Relaxed structures from a DFT study of In on Ga's site next to a vacancy of Ga in Ga2O3 (C2/m)

They can include metastable forms and reference structures, such as a clean host or a free molecule. Learned potentials proposed many of the starting structures, and made any amorphous part.

A periodic cell (Ga66InO102, charge -1, net moment 2 μB), relaxed in HSE06:
169
Lattice="-3.3664 -4.563 -11.2802 -1.3865 -12.168 5.6401 -10.8923 6.084 -5.6401" pbc="T T T"
Ga -13.579 1.501 -15.239
O -13.091 -4.569 -13.496
O -13.098 -1.536 -13.477
O -13.117 1.473 -13.475
Ga -10.191 -3.014 -12.946
Ga -10.199 0.061 -12.926
O -9.226 -1.484 -12.652
O -9.219 -4.544 -12.642
Ga -13.423 -6.089 -12.365
Ga -13.437 -3.05 -12.335
Ga -13.436 -0.023 -12.301
O -11.54 -6.091 -11.669
O -11.543 -3.036 -11.653
O -5.422 -4.568 -11.624
O -11.543 -0.002 -11.631
O -13.591 -7.591 -10.915
O -7.459 -6.089 -10.932
O -13.584 -4.574 -10.926
O -7.471 -3.041 -10.915
O -13.602 -1.534 -10.898
Ga -11.681 -7.639 -10.27
Ga -11.682 -4.511 -10.275
Ga -11.717 -10.64 -10.199
Ga -5.579 -6.096 -10.223
Ga -5.589 -3.054 -10.232
Ga -11.706 -1.51 -10.202
Ga -11.68 1.538 -10.236
O -9.798 -7.593 -9.909
O -3.658 -6.108 -9.915
O -9.797 -4.56 -9.908
O -9.786 -1.493 -9.92
O -9.773 1.58 -9.892
Ga -8.81 -9.125 -9.627
Ga -8.8 -6.076 -9.638
Ga -8.816 -3.02 -9.622
Ga -8.811 0.046 -9.618
O -12.046 -12.162 -9.066
O -11.991 -9.098 -9.064
O -5.88 -7.63 -9.081
O -12.143 -6.075 -9.148
O -5.887 -4.573 -9.07
O -11.986 -3.053 -9.066
O -5.905 -1.529 -9.092
O -12.024 0.01 -9.069
O -12.052 3.02 -9.037
O -8.318 -9.132 -7.868
O -8.194 -6.084 -7.937
O -8.318 -3.034 -7.866
O -8.369 -12.148 -7.841
O -8.353 -0.014 -7.844
Ga -5.445 -13.684 -7.287
Ga -5.457 -10.657 -7.31
Ga -11.567 -8.971 -7.263
Ga -5.448 -7.619 -7.298
Ga -5.439 -4.577 -7.29
Ga -11.559 -3.191 -7.268
Ga -5.473 -1.537 -7.31
Ga -11.573 -0.054 -7.295
Ga -11.573 3.013 -7.278
O -4.454 -12.168 -6.986
O -10.614 -10.576 -7.022
O -4.453 -9.143 -7.019
O -4.455 -6.104 -7.01
O -4.459 -3.048 -7.018
O -10.607 -1.586 -7.018
O -10.598 1.487 -6.988
O -10.597 4.557 -6.997
O -10.534 -7.512 -6.93
O -10.531 -4.652 -6.929
Ga -8.638 -7.578 -6.758
Ga -8.634 -4.587 -6.756
Ga -8.698 -13.665 -6.68
Ga -8.711 -10.62 -6.673
Ga -2.534 -3.096 -6.667
Ga -8.708 -1.545 -6.674
Ga -8.686 1.504 -6.705
O -6.796 -13.686 -6.004
O -6.793 -10.665 -6.013
O -12.938 -9.154 -6
O -6.787 -7.626 -6.013
O -6.781 -4.546 -6.007
O -6.801 -1.517 -6.006
O -6.807 1.54 -6.006
O -12.822 -6.085 -5.77
Ga -10.857 -6.085 -5.596
O -8.859 -6.083 -5.434
O -8.854 -12.164 -5.277
O -8.836 -9.142 -5.271
O -2.716 -4.594 -5.261
O -8.831 -3.026 -5.269
O -8.844 -0.003 -5.28
O -8.852 3.042 -5.256
O -2.706 -1.622 -5.231
Ga -6.959 -12.163 -4.597
Ga -6.982 -9.115 -4.608
Ga -7.076 -6.078 -4.592
Ga -6.973 -3.041 -4.605
Ga -6.952 0.001 -4.609
Ga -6.958 3.047 -4.583
Ga -13.118 -7.594 -4.488
O -5.058 -15.238 -4.31
O -5.067 -9.103 -4.312
O -11.219 -7.523 -4.292
O -5.098 -6.072 -4.281
O -11.222 -4.648 -4.294
O -5.064 -3.043 -4.264
O -11.158 -1.586 -4.254
O -5.03 0.01 -4.283
O -11.169 1.486 -4.265
O -5.029 -12.168 -4.244
Ga -4.077 -13.724 -4.013
Ga -4.072 -10.609 -4.03
Ga -10.201 -8.993 -3.996
Ga -4.096 -7.578 -3.991
Ga -4.085 -4.57 -3.988
Ga -10.198 -3.183 -4.006
Ga -4.068 -1.528 -3.978
Ga -10.191 -0.054 -3.992
Ga -10.205 3.016 -3.965
O -7.292 -10.642 -3.447
O -7.31 -7.602 -3.435
O -7.317 -4.553 -3.437
O -7.277 -1.506 -3.44
O -7.283 1.523 -3.439
O -3.542 -13.85 -2.283
O -3.55 -10.487 -2.292
O -9.763 -9.121 -2.201
O -3.621 -7.557 -2.222
O -3.618 -4.553 -2.211
O -9.755 -3.065 -2.213
O -3.631 -1.519 -2.2
O -3.632 1.543 -2.192
O -9.655 -6.096 -2.125
Ga -6.853 -10.635 -1.67
Ga -6.839 -7.599 -1.666
Ga -6.834 -4.557 -1.678
Ga -6.821 -1.509 -1.674
O -5.911 -12.17 -1.404
O -5.855 -9.117 -1.374
O -5.859 -6.075 -1.368
O -11.982 -4.569 -1.369
O -5.856 -3.039 -1.359
In -3.804 -12.167 -1.09
Ga -3.933 0.007 -1.051
Ga -3.918 -9.069 -1.046
Ga -10.097 -7.656 -0.998
Ga -3.936 -6.065 -1.046
Ga -10.097 -4.531 -1.015
Ga -3.932 -3.039 -1.049
O -2.043 -9.096 -0.372
O -8.197 -7.582 -0.372
O -2.033 -6.082 -0.368
O -8.19 -4.576 -0.382
O -2.039 -3.05 -0.362
O -4.092 -10.543 0.405
O -4.094 -7.576 0.361
O -10.24 -6.07 0.404
O -4.094 -4.558 0.362
Ga -2.168 -7.629 1.024
Ga -2.191 -4.582 1.04
Ga -2.228 -10.664 1.149
O -6.439 -9.107 1.37
O -6.43 -6.08 1.356
Ga -5.446 -10.627 1.667
Ga -5.433 -7.594 1.659
O -2.554 -9.106 2.234
O -2.519 -6.105 2.192
O -2.701 -12.169 2.315
Ga -2.088 -12.176 4.015

A periodic cell (Ga66InO102, charge -2, net moment 1 μB), relaxed in HSE06:
169
Lattice="-3.3664 -4.563 -11.2802 -1.3865 -12.168 5.6401 -10.8923 6.084 -5.6401" pbc="T T T"
Ga -13.608 -1.527 -15.258
Ga -13.606 1.494 -15.248
O -13.108 -4.557 -13.522
O -13.116 -1.526 -13.491
O -13.133 1.471 -13.479
Ga -10.194 -3.009 -12.936
Ga -10.189 0.078 -12.93
O -9.23 -1.472 -12.651
O -9.221 -4.528 -12.644
Ga -13.429 -6.088 -12.405
Ga -13.441 -3.046 -12.351
Ga -13.43 -0.022 -12.297
O -11.597 -6.093 -11.736
O -11.565 -3.021 -11.664
O -5.387 -4.5 -11.62
O -11.532 0.005 -11.636
O -13.63 -7.611 -10.953
O -7.373 -6.087 -11.04
O -13.621 -4.55 -10.964
O -7.472 -3.034 -10.906
O -13.603 -1.515 -10.906
Ga -11.766 -7.609 -10.268
Ga -11.762 -4.544 -10.277
Ga -11.714 -10.619 -10.199
Ga -5.696 -6.089 -10.192
Ga -5.591 -3.059 -10.238
Ga -11.691 -1.54 -10.207
Ga -11.666 1.521 -10.241
O -3.71 -6.101 -9.919
O -9.776 -1.564 -9.905
O -9.755 1.541 -9.899
O -9.907 -7.582 -9.846
O -9.903 -4.58 -9.847
Ga -8.815 -9.006 -9.621
Ga -8.817 -3.151 -9.621
Ga -8.814 -0.018 -9.627
O -12.036 -12.149 -9.066
O -12.089 -9.113 -9.063
O -5.882 -7.639 -9.059
O -11.936 -6.076 -9.145
O -12.083 -3.043 -9.065
O -5.898 -1.523 -9.095
O -12.007 -0.009 -9.075
O -5.889 -4.553 -9.042
O -12.018 3.003 -9.047
Ga -10.075 -6.077 -8.659
O -8.307 -9.118 -7.852
O -8.375 -6.088 -7.886
O -8.302 -3.058 -7.855
O -8.343 -0.033 -7.851
O -8.376 -12.147 -7.842
Ga -5.448 -13.691 -7.29
Ga -5.457 -10.655 -7.316
Ga -11.584 -8.959 -7.299
Ga -5.431 -7.614 -7.294
Ga -5.416 -4.568 -7.281
Ga -11.58 -3.21 -7.303
Ga -5.471 -1.534 -7.314
Ga -11.569 -0.081 -7.298
Ga -11.568 2.986 -7.276
O -4.459 -12.17 -7.003
O -10.613 -10.547 -7.024
O -4.458 -9.143 -7.015
O -10.525 -7.46 -7.011
O -4.45 -6.099 -6.991
O -10.521 -4.709 -7.012
O -4.448 -3.035 -7.011
O -10.603 -1.623 -7.024
O -10.581 1.456 -7.004
O -10.597 4.542 -7.019
Ga -8.702 -13.684 -6.675
Ga -8.705 -10.618 -6.691
Ga -8.578 -7.591 -6.7
Ga -8.569 -4.582 -6.701
Ga -2.523 -3.093 -6.675
Ga -8.694 -1.562 -6.696
Ga -8.679 1.488 -6.708
O -6.794 -13.666 -6.009
O -6.79 -10.653 -6.01
O -12.924 -9.149 -6.011
O -6.757 -7.607 -5.988
O -6.752 -4.565 -5.983
O -6.797 -1.527 -6.005
O -6.811 1.539 -6.008
O -12.799 -6.091 -5.775
Ga -10.835 -6.095 -5.528
O -8.865 -6.085 -5.359
O -8.854 -12.161 -5.282
O -8.829 -9.121 -5.272
O -2.704 -4.587 -5.254
O -8.821 -3.052 -5.274
O -8.837 -0.017 -5.287
O -8.862 3.041 -5.251
O -2.694 -1.619 -5.248
Ga -6.958 -12.165 -4.603
Ga -6.965 -9.118 -4.592
Ga -7.049 -6.073 -4.55
Ga -6.957 -3.03 -4.575
Ga -6.951 0.001 -4.594
Ga -6.96 3.055 -4.577
Ga -13.119 -7.606 -4.493
O -5.059 -15.227 -4.301
O -5.058 -9.093 -4.299
O -11.205 -7.565 -4.33
O -5.081 -6.062 -4.257
O -11.215 -4.63 -4.336
O -5.053 -3.04 -4.284
O -11.153 -1.583 -4.273
O -5.03 0.027 -4.311
O -11.173 1.488 -4.275
O -5.028 -12.16 -4.246
Ga -4.075 -13.718 -4.017
Ga -4.064 -10.605 -4.033
Ga -10.194 -9.034 -3.987
Ga -4.076 -7.57 -3.982
Ga -4.067 -4.555 -3.965
Ga -10.195 -3.17 -4.015
Ga -4.069 -1.514 -4.003
Ga -10.196 -0.043 -4.012
O -7.293 -10.64 -3.445
O -7.299 -7.608 -3.419
O -7.307 -4.545 -3.418
O -7.256 -1.503 -3.423
O -7.279 1.532 -3.437
O -3.537 -13.842 -2.288
O -3.555 -10.484 -2.29
O -3.589 -1.513 -2.263
O -9.76 -9.131 -2.196
O -3.629 -7.546 -2.207
O -3.619 -4.533 -2.191
O -9.767 -3.077 -2.235
O -3.638 1.531 -2.181
O -9.667 -6.111 -2.135
Ga -6.852 -10.64 -1.666
Ga -6.835 -4.548 -1.65
Ga -6.836 -7.601 -1.649
Ga -6.805 -1.504 -1.627
O -5.904 -12.171 -1.411
O -5.855 -9.123 -1.368
O -5.865 -6.075 -1.356
O -11.98 -4.575 -1.398
O -5.855 -3.043 -1.357
In -3.791 -12.164 -1.095
Ga -3.921 -9.063 -1.042
Ga -10.105 -7.659 -0.983
Ga -3.942 -6.04 -1.032
Ga -10.108 -4.541 -1.026
Ga -3.925 -2.979 -1.01
Ga -3.933 -0.047 -1.005
O -2.038 -9.115 -0.379
O -8.197 -7.589 -0.365
O -2.028 -6.108 -0.372
O -8.22 -4.598 -0.39
O -2 -3.123 -0.363
O -4.092 -10.548 0.409
O -4.096 -7.58 0.366
O -10.261 -6.097 0.396
O -4.096 -4.566 0.376
Ga -2.17 -7.625 1.019
Ga -2.197 -4.57 1.03
Ga -2.233 -10.665 1.139
O -6.436 -9.085 1.371
O -6.426 -6.021 1.375
Ga -5.45 -10.613 1.683
Ga -5.448 -7.549 1.657
O -2.541 -9.109 2.225
O -2.509 -6.106 2.187
O -2.664 -12.176 2.301
Ga -2.094 -12.186 4.019

A periodic cell (Ga66InO102, charge -1, net moment 2 μB), relaxed in DD-r2SCAN (26.5% exact exchange):
169
Lattice="-3.3153 -4.5262 -11.2031 -1.3831 -12.0698 5.6015 -10.7797 6.0349 -5.6015" pbc="T T T"
Ga -13.419 1.489 -15.139
O -12.935 -4.531 -13.403
O -12.943 -1.523 -13.386
O -12.962 1.46 -13.387
Ga -10.078 -2.987 -12.859
Ga -10.087 0.064 -12.841
O -9.109 -4.505 -12.557
O -9.116 -1.468 -12.57
Ga -13.274 -6.038 -12.278
Ga -13.287 -3.025 -12.25
Ga -13.287 -0.022 -12.219
O -11.408 -6.04 -11.579
O -11.411 -3.01 -11.57
O -11.412 0 -11.55
O -5.348 -4.53 -11.547
O -7.373 -6.039 -10.859
O -13.438 -4.537 -10.854
O -13.445 -7.528 -10.844
O -7.385 -3.015 -10.846
O -13.458 -1.521 -10.828
Ga -11.555 -7.578 -10.198
Ga -5.51 -6.046 -10.156
Ga -11.556 -4.474 -10.202
Ga -5.521 -3.029 -10.166
Ga -11.554 1.526 -10.167
Ga -11.589 -10.555 -10.134
Ga -11.579 -1.496 -10.136
O -9.678 -1.479 -9.85
O -9.691 -7.531 -9.837
O -3.608 -6.06 -9.848
O -9.69 -4.523 -9.835
O -9.665 1.57 -9.823
Ga -8.705 -9.05 -9.561
Ga -8.696 -6.026 -9.568
Ga -8.712 -2.994 -9.556
Ga -8.707 0.048 -9.552
O -12.02 -6.026 -9.074
O -11.926 -12.063 -9.006
O -11.872 -9.027 -9.005
O -5.815 -7.568 -9.019
O -5.823 -4.535 -9.01
O -11.865 -3.025 -9.005
O -5.842 -1.517 -9.031
O -11.902 0.011 -9.008
O -11.931 2.997 -8.977
O -8.097 -6.034 -7.877
O -8.269 -12.048 -7.789
O -8.218 -9.057 -7.814
O -8.218 -3.008 -7.812
O -8.253 -0.014 -7.79
Ga -5.398 -10.571 -7.261
Ga -5.415 -1.526 -7.261
Ga -5.387 -13.573 -7.24
Ga -11.453 -8.895 -7.218
Ga -5.389 -7.557 -7.249
Ga -5.382 -4.542 -7.243
Ga -11.444 -3.167 -7.222
Ga -11.456 -0.054 -7.247
Ga -11.456 2.989 -7.231
O -10.502 -10.487 -6.978
O -4.397 -9.069 -6.974
O -4.4 -6.054 -6.966
O -4.405 -3.024 -6.974
O -10.494 -1.575 -6.973
O -10.483 4.522 -6.956
O -4.398 -12.069 -6.941
O -10.423 -7.45 -6.886
O -10.419 -4.614 -6.884
O -10.485 1.475 -6.945
Ga -8.543 -7.518 -6.708
Ga -8.539 -4.547 -6.706
Ga -8.591 1.493 -6.657
Ga -8.603 -13.554 -6.635
Ga -8.617 -10.533 -6.628
Ga -2.499 -3.071 -6.623
Ga -8.612 -1.532 -6.628
O -6.72 -13.575 -5.961
O -6.716 -10.578 -5.968
O -12.803 -9.079 -5.957
O -6.71 -7.563 -5.968
O -6.704 -4.508 -5.962
O -6.724 -1.504 -5.961
O -6.73 1.528 -5.961
O -12.687 -6.035 -5.738
Ga -10.744 -6.035 -5.557
O -8.768 -6.033 -5.39
O -8.764 -12.064 -5.245
O -8.746 -9.065 -5.24
O -2.685 -4.558 -5.231
O -8.74 -3.002 -5.237
O -2.674 -1.608 -5.203
O -8.754 -0.003 -5.247
O -8.763 3.017 -5.226
Ga -6.888 -12.064 -4.566
Ga -6.91 -9.04 -4.577
Ga -7.003 -6.028 -4.558
Ga -6.899 -3.015 -4.573
Ga -6.879 0.001 -4.578
Ga -6.886 3.023 -4.554
Ga -12.989 -7.534 -4.465
O -5.006 -15.117 -4.283
O -5.015 -9.027 -4.283
O -11.106 -7.461 -4.261
O -11.109 -4.61 -4.262
O -4.977 0.012 -4.251
O -4.977 -12.069 -4.214
O -5.046 -6.022 -4.249
O -5.01 -3.016 -4.232
O -11.046 -1.575 -4.222
O -11.058 1.473 -4.234
Ga -4.03 -13.614 -3.991
Ga -4.025 -10.521 -4.007
Ga -10.091 -8.918 -3.967
Ga -4.046 -7.516 -3.965
Ga -4.035 -4.532 -3.961
Ga -10.088 -3.159 -3.976
Ga -4.016 -1.514 -3.952
Ga -10.083 -0.055 -3.963
Ga -10.097 2.99 -3.939
O -7.226 -10.555 -3.424
O -7.241 -7.542 -3.409
O -7.247 -4.513 -3.411
O -7.21 -1.493 -3.414
O -7.216 1.512 -3.415
O -3.5 -13.745 -2.274
O -3.507 -10.396 -2.283
O -9.657 -9.049 -2.187
O -3.575 -7.494 -2.208
O -3.573 -4.515 -2.197
O -9.648 -3.037 -2.197
O -3.586 -1.506 -2.186
O -3.587 1.532 -2.179
O -9.554 -6.045 -2.124
Ga -6.791 -10.548 -1.66
Ga -6.775 -7.537 -1.654
Ga -6.769 -4.518 -1.666
Ga -6.76 -1.494 -1.66
O -5.853 -12.072 -1.399
O -5.795 -9.043 -1.366
O -5.798 -6.025 -1.36
O -11.865 -4.531 -1.366
O -5.796 -3.012 -1.35
In -3.764 -12.068 -1.093
Ga -3.879 -8.995 -1.04
Ga -9.999 -7.593 -0.995
Ga -3.895 -6.015 -1.038
Ga -9.998 -4.493 -1.012
Ga -3.892 -3.013 -1.042
Ga -3.893 0.009 -1.045
O -2.021 -9.024 -0.366
O -8.118 -7.52 -0.368
O -2.01 -6.032 -0.363
O -8.111 -4.54 -0.378
O -2.016 -3.024 -0.358
O -4.057 -10.456 0.394
O -4.057 -7.514 0.354
O -10.147 -6.021 0.389
O -4.058 -4.52 0.356
Ga -2.151 -7.566 1.017
Ga -2.174 -4.544 1.032
Ga -2.211 -10.574 1.133
O -6.373 -6.03 1.348
O -6.382 -9.031 1.362
Ga -5.379 -7.532 1.647
Ga -5.392 -10.54 1.654
O -2.542 -9.031 2.217
O -2.507 -6.056 2.177
O -2.686 -12.069 2.29
Ga -2.08 -12.077 3.98

A periodic cell (Ga66InO102, charge -2, net moment 1 μB), relaxed in DD-r2SCAN (26.5% exact exchange):
169
Lattice="-3.3153 -4.5262 -11.2031 -1.3831 -12.0698 5.6015 -10.7797 6.0349 -5.6015" pbc="T T T"
Ga -13.449 -1.515 -15.153
Ga -13.447 1.481 -15.145
O -12.953 -4.52 -13.427
O -12.961 -1.514 -13.398
O -12.977 1.458 -13.388
Ga -10.08 -2.981 -12.846
Ga -10.075 0.081 -12.843
O -9.109 -4.488 -12.559
O -9.119 -1.457 -12.566
Ga -13.281 -6.038 -12.314
Ga -13.291 -3.021 -12.264
Ga -13.28 -0.022 -12.212
O -11.464 -6.043 -11.644
O -11.433 -2.998 -11.579
O -11.4 0.003 -11.552
O -5.316 -4.466 -11.538
O -7.294 -6.037 -10.959
O -13.487 -7.549 -10.881
O -13.476 -4.515 -10.892
O -7.385 -3.008 -10.834
O -13.457 -1.504 -10.833
Ga -11.641 -7.546 -10.196
Ga -11.636 -4.51 -10.204
Ga -5.522 -3.034 -10.167
Ga -11.539 1.507 -10.169
Ga -11.586 -10.533 -10.132
Ga -5.628 -6.04 -10.118
Ga -11.563 -1.528 -10.138
O -9.799 -7.519 -9.77
O -3.661 -6.052 -9.848
O -9.794 -4.547 -9.771
O -9.666 -1.554 -9.832
O -9.646 1.528 -9.827
Ga -8.708 -8.928 -9.553
Ga -8.71 -3.131 -9.553
Ga -8.71 -0.02 -9.557
O -11.823 -6.027 -9.074
O -11.915 -12.05 -9.005
O -11.967 -9.041 -9.003
O -5.817 -7.579 -8.993
O -5.824 -4.514 -8.977
O -11.959 -3.018 -9.003
O -5.834 -1.51 -9.029
O -11.884 -0.011 -9.011
O -11.896 2.977 -8.985
Ga -9.971 -6.029 -8.585
O -8.275 -12.048 -7.786
O -8.207 -9.045 -7.796
O -8.274 -6.039 -7.824
O -8.202 -3.033 -7.798
O -8.243 -0.033 -7.794
Ga -5.399 -10.57 -7.264
Ga -11.468 -8.882 -7.252
Ga -11.464 -3.188 -7.253
Ga -5.413 -1.524 -7.261
Ga -5.39 -13.582 -7.239
Ga -5.371 -7.553 -7.24
Ga -5.357 -4.532 -7.228
Ga -11.452 -0.082 -7.247
Ga -11.453 2.961 -7.225
O -4.405 -12.072 -6.956
O -10.499 -10.458 -6.979
O -4.402 -9.07 -6.967
O -10.412 -7.398 -6.964
O -10.407 -4.673 -6.963
O -4.392 -3.012 -6.963
O -10.49 -1.613 -6.976
O -10.469 1.443 -6.957
O -10.484 4.504 -6.974
O -4.393 -6.05 -6.943
Ga -8.482 -7.533 -6.65
Ga -8.473 -4.543 -6.651
Ga -8.585 1.476 -6.657
Ga -8.607 -13.573 -6.628
Ga -8.61 -10.533 -6.641
Ga -2.488 -3.07 -6.627
Ga -8.599 -1.549 -6.647
O -6.718 -13.556 -5.961
O -6.713 -10.567 -5.962
O -12.788 -9.075 -5.965
O -6.72 -1.514 -5.955
O -6.733 1.527 -5.96
O -6.68 -7.545 -5.939
O -6.674 -4.528 -5.934
O -12.662 -6.043 -5.74
Ga -10.721 -6.046 -5.484
O -8.773 -6.036 -5.316
O -8.747 -0.018 -5.251
O -8.764 -12.062 -5.247
O -8.739 -9.045 -5.239
O -2.671 -4.551 -5.22
O -8.73 -3.028 -5.24
O -2.66 -1.606 -5.215
O -8.772 3.015 -5.218
Ga -6.887 -12.066 -4.569
Ga -6.892 -9.044 -4.558
Ga -6.878 0 -4.559
Ga -12.988 -7.548 -4.466
Ga -6.976 -6.024 -4.514
Ga -6.883 -3.005 -4.539
Ga -6.888 3.031 -4.545
O -5.006 -15.105 -4.271
O -5.005 -9.019 -4.266
O -11.091 -7.505 -4.295
O -11.1 -4.593 -4.3
O -4.976 0.028 -4.276
O -4.976 -12.061 -4.212
O -5.027 -6.013 -4.222
O -4.998 -3.014 -4.248
O -11.041 -1.573 -4.239
O -11.062 1.474 -4.242
Ga -4.026 -13.607 -3.99
Ga -4.015 -10.519 -4.006
Ga -10.084 -8.962 -3.955
Ga -4.024 -7.509 -3.953
Ga -10.084 -3.146 -3.983
Ga -4.016 -1.5 -3.972
Ga -10.088 -0.045 -3.981
Ga -4.015 -4.518 -3.936
O -7.226 -10.554 -3.418
O -7.23 -7.548 -3.391
O -7.237 -4.507 -3.39
O -7.188 -1.491 -3.393
O -7.212 1.52 -3.411
O -3.494 -13.738 -2.274
O -3.512 -10.393 -2.276
O -9.655 -9.06 -2.178
O -3.582 -7.485 -2.19
O -3.572 -4.496 -2.174
O -9.662 -3.051 -2.216
O -3.542 -1.501 -2.242
O -3.59 1.52 -2.165
O -9.568 -6.062 -2.133
Ga -6.789 -10.554 -1.651
Ga -6.771 -7.54 -1.634
Ga -6.771 -4.511 -1.635
Ga -6.739 -1.49 -1.61
O -5.845 -12.073 -1.401
O -5.795 -9.049 -1.357
O -11.865 -4.54 -1.392
O -5.804 -6.026 -1.346
O -5.794 -3.018 -1.347
In -3.749 -12.066 -1.094
Ga -3.882 -8.989 -1.032
Ga -10.007 -7.598 -0.978
Ga -3.9 -5.991 -1.022
Ga -10.01 -4.505 -1.02
Ga -3.886 -2.955 -0.998
Ga -3.894 -0.045 -0.994
O -2.014 -9.043 -0.37
O -8.118 -7.526 -0.359
O -2.005 -6.058 -0.364
O -8.141 -4.561 -0.384
O -1.98 -3.094 -0.353
O -4.056 -10.463 0.402
O -4.059 -7.518 0.362
O -10.168 -6.048 0.384
O -4.059 -4.529 0.373
Ga -2.153 -7.563 1.014
Ga -2.18 -4.534 1.026
Ga -2.214 -10.577 1.128
O -6.378 -9.01 1.366
O -6.368 -5.969 1.37
Ga -5.393 -7.485 1.649
Ga -5.395 -10.525 1.673
O -2.529 -9.035 2.211
O -2.497 -6.057 2.175
O -2.648 -12.077 2.279
Ga -2.088 -12.09 3.988

A periodic cell (Ga66InO102, charge -1, net moment 2 μB), relaxed in r2SCAN:
169
Lattice="-3.3555 -4.5596 -11.2827 -1.3864 -12.1589 5.6413 -10.8701 6.0794 -5.6413" pbc="T T T"
Ga -13.542 1.501 -15.242
O -13.045 -4.565 -13.497
O -13.05 -1.534 -13.482
O -13.068 1.473 -13.48
Ga -10.174 -3.011 -12.951
Ga -10.18 0.063 -12.936
O -9.195 -4.54 -12.651
O -9.203 -1.481 -12.662
Ga -13.391 -6.086 -12.365
Ga -13.402 -3.047 -12.338
Ga -13.404 -0.022 -12.307
O -11.51 -6.085 -11.663
O -5.404 -4.563 -11.625
O -11.514 -3.034 -11.647
O -11.513 0 -11.63
O -13.564 -7.583 -10.925
O -7.444 -6.084 -10.94
O -13.558 -4.573 -10.931
O -7.456 -3.037 -10.926
O -13.575 -1.532 -10.907
Ga -11.662 -7.622 -10.258
Ga -11.66 -4.518 -10.261
Ga -11.693 -10.63 -10.207
Ga -5.566 -6.09 -10.226
Ga -5.576 -3.051 -10.236
Ga -11.68 -1.511 -10.207
Ga -11.655 1.536 -10.238
O -9.777 -7.589 -9.908
O -3.65 -6.103 -9.913
O -9.774 -4.554 -9.906
O -9.764 -1.489 -9.918
O -9.752 1.582 -9.891
Ga -8.785 -9.119 -9.629
Ga -8.777 -6.071 -9.636
Ga -8.79 -3.016 -9.623
Ga -8.786 0.049 -9.617
O -12.037 -12.151 -9.072
O -11.982 -9.093 -9.068
O -5.881 -7.623 -9.082
O -12.122 -6.07 -9.136
O -5.891 -4.568 -9.073
O -11.976 -3.048 -9.067
O -5.911 -1.527 -9.095
O -12.014 0.009 -9.073
O -12.042 3.018 -9.04
O -8.284 -9.126 -7.871
O -8.163 -6.079 -7.936
O -8.283 -3.029 -7.868
O -8.334 -12.139 -7.845
O -8.318 -0.012 -7.845
Ga -5.437 -13.671 -7.291
Ga -5.448 -10.647 -7.314
Ga -11.551 -8.963 -7.271
Ga -5.438 -7.612 -7.302
Ga -5.431 -4.574 -7.297
Ga -11.543 -3.189 -7.274
Ga -5.467 -1.535 -7.315
Ga -11.553 -0.054 -7.301
Ga -11.555 3.011 -7.283
O -4.441 -12.156 -6.991
O -10.592 -10.566 -7.03
O -4.438 -9.135 -7.024
O -4.441 -6.097 -7.017
O -4.447 -3.044 -7.025
O -10.584 -1.586 -7.024
O -10.575 1.486 -6.996
O -10.577 4.554 -7.005
O -10.518 -7.5 -6.945
O -10.514 -4.654 -6.943
Ga -8.618 -7.574 -6.761
Ga -8.614 -4.581 -6.759
Ga -8.679 -13.656 -6.684
Ga -8.692 -10.612 -6.678
Ga -2.527 -3.093 -6.67
Ga -8.688 -1.541 -6.677
Ga -8.667 1.508 -6.705
O -6.78 -13.674 -6
O -6.776 -10.653 -6.009
O -12.908 -9.141 -5.994
O -6.769 -7.617 -6.01
O -6.764 -4.544 -6.003
O -6.784 -1.517 -6.001
O -6.79 1.539 -6.001
O -12.789 -6.08 -5.775
Ga -10.833 -6.079 -5.596
O -8.846 -6.078 -5.434
O -8.839 -12.152 -5.285
O -8.822 -9.128 -5.283
O -2.711 -4.59 -5.269
O -8.817 -3.029 -5.279
O -8.83 -0.003 -5.286
O -8.837 3.041 -5.268
O -2.702 -1.619 -5.241
Ga -6.947 -12.153 -4.597
Ga -6.969 -9.107 -4.61
Ga -7.062 -6.073 -4.592
Ga -6.959 -3.038 -4.606
Ga -6.94 0.002 -4.609
Ga -6.949 3.046 -4.585
Ga -13.095 -7.59 -4.492
O -5.051 -15.227 -4.307
O -5.059 -9.095 -4.309
O -11.191 -7.51 -4.281
O -5.089 -6.067 -4.277
O -11.195 -4.649 -4.283
O -5.055 -3.04 -4.261
O -5.023 0.01 -4.28
O -11.148 1.486 -4.261
O -5.023 -12.159 -4.238
O -11.136 -1.586 -4.249
Ga -4.064 -13.714 -4.016
Ga -4.061 -10.601 -4.03
Ga -10.173 -8.985 -3.994
Ga -4.081 -7.572 -3.99
Ga -4.071 -4.567 -3.987
Ga -10.17 -3.18 -4.002
Ga -4.054 -1.526 -3.978
Ga -10.166 -0.054 -3.988
Ga -10.178 3.015 -3.966
O -7.297 -10.632 -3.45
O -7.312 -7.597 -3.438
O -7.318 -4.548 -3.438
O -7.281 -1.506 -3.441
O -7.287 1.523 -3.439
O -3.516 -13.847 -2.289
O -3.524 -10.471 -2.296
O -9.725 -9.114 -2.204
O -3.594 -7.551 -2.222
O -3.591 -4.549 -2.213
O -9.717 -3.061 -2.214
O -3.606 -1.519 -2.202
O -3.608 1.543 -2.195
O -9.633 -6.091 -2.142
Ga -6.847 -10.625 -1.674
Ga -6.83 -7.591 -1.672
Ga -6.826 -4.553 -1.681
Ga -6.814 -1.507 -1.676
O -5.902 -12.16 -1.409
O -5.842 -9.109 -1.381
O -5.844 -6.07 -1.375
O -11.96 -4.563 -1.375
O -5.842 -3.036 -1.366
In -3.794 -12.157 -1.101
Ga -3.924 -3.036 -1.051
Ga -3.924 0.007 -1.054
Ga -3.912 -9.061 -1.046
Ga -10.076 -7.638 -1.015
Ga -3.926 -6.059 -1.048
Ga -10.072 -4.538 -1.031
O -2.036 -9.095 -0.363
O -8.179 -7.573 -0.371
O -2.025 -6.078 -0.363
O -8.172 -4.574 -0.377
O -2.033 -3.048 -0.357
O -4.089 -10.535 0.396
O -4.088 -7.571 0.355
O -10.225 -6.065 0.394
O -4.089 -4.555 0.355
Ga -2.165 -7.62 1.026
Ga -2.188 -4.577 1.041
Ga -2.227 -10.651 1.146
O -6.432 -9.099 1.372
O -6.42 -6.076 1.358
Ga -5.435 -10.619 1.667
Ga -5.42 -7.589 1.66
O -2.566 -9.096 2.234
O -2.531 -6.099 2.193
O -2.711 -12.158 2.309
Ga -2.089 -12.165 4.009
